Relaxed point defects in LiLaC2N4 (P21/m)

Each is one defect in a periodic cell, named by the atoms that it adds and removes. Nearby atoms may have rearranged, and its site needn't be the most stable one. Unless it was free, the lattice is the bulk crystal's, which may come from another functional.

N in place of one La atom (C24La11Li12N49, charge +1, atomic moments summing to 0.7 μB), loosely relaxed in r2SCAN:
96
Lattice="3.4395 0 9.9731 10.8572 0 0.0409 0 11.3473 0" pbc="T T T"
N 3.671 0.737 0.556
N 9.142 8.541 0.623
N 3.651 8.674 0.589
N 9.082 4.671 0.734
N 3.7 4.794 0.67
N 9.101 0.901 0.849
C 4.806 0.778 1.035
C 4.808 8.652 1.028
C 10.247 4.739 1.125
C 10.265 8.566 1.128
C 4.832 4.804 1.151
C 10.245 0.951 1.273
N 0.533 4.814 1.53
N 5.938 8.625 1.505
N 5.918 0.816 1.556
N 11.39 0.97 1.735
N 5.935 4.814 1.688
N 11.358 8.595 1.689
La 7.639 2.844 1.94
La 2.252 2.867 1.945
La 2.255 6.633 1.941
La 2.217 10.483 1.925
La 7.679 6.597 1.97
La 7.742 10.446 2.032
N 3.164 0.916 3.346
Li 5.274 0.903 3.539
Li 10.666 4.734 3.525
N 3.171 4.792 3.463
N 8.556 4.754 3.511
N 8.651 8.548 3.543
N 3.108 8.583 3.52
Li 5.233 8.57 3.504
N 8.573 0.932 3.593
Li 10.676 1.141 3.631
Li 5.255 4.752 3.599
Li 10.708 8.403 3.602
N 5.983 2.809 4.043
N 11.504 2.93 3.988
N 6.025 6.722 4.042
N 11.468 6.602 4.083
N 6.049 10.375 4.16
N 11.593 10.616 4.399
C 3.198 0.891 4.596
C 2.993 4.688 4.694
C 8.362 4.72 4.742
C 2.963 8.483 4.747
C 8.361 0.893 4.815
C 8.505 8.514 4.774
C 11.291 2.936 5.204
C 5.895 2.823 5.262
C 11.362 6.521 5.296
C 5.928 6.668 5.256
C 5.953 10.309 5.374
C 11.552 10.654 5.585
N 3.3 0.843 5.8
N 2.891 4.597 5.904
N 8.223 0.851 6.027
N 8.232 4.691 5.953
N 2.864 8.399 5.967
N 8.435 8.483 5.998
N 11.016 2.927 6.4
Li 3.664 6.44 6.42
Li 3.683 10.338 6.402
Li 9.007 10.401 6.44
Li 3.609 2.711 6.487
N 5.744 2.84 6.495
Li 9.023 2.78 6.487
N 11.182 6.446 6.524
Li 9.103 6.486 6.457
N 5.76 6.608 6.489
N 5.794 10.238 6.61
N 11.135 10.457 6.799
La 6.534 0.996 8.024
La 6.725 8.368 7.989
N 13.083 10.55 8.014
N 11.768 10.961 7.953
La 12.059 4.377 8.099
La 6.648 4.67 8.066
La 12.134 8.108 8.056
N 8.258 2.747 8.374
N 3.066 2.862 8.437
N 2.985 6.427 8.388
N 8.405 6.571 8.399
N 8.548 10.428 8.506
C 9.703 10.561 8.748
C 3.174 10.896 8.792
C 4.171 2.851 8.927
C 4.101 6.564 8.882
C 9.518 6.559 8.914
C 9.343 2.863 8.956
N 10.954 10.625 9.068
N 4.283 10.882 9.223
N 5.242 6.698 9.319
N 5.336 2.82 9.368
N 10.659 6.552 9.374
N 10.428 3.004 9.487
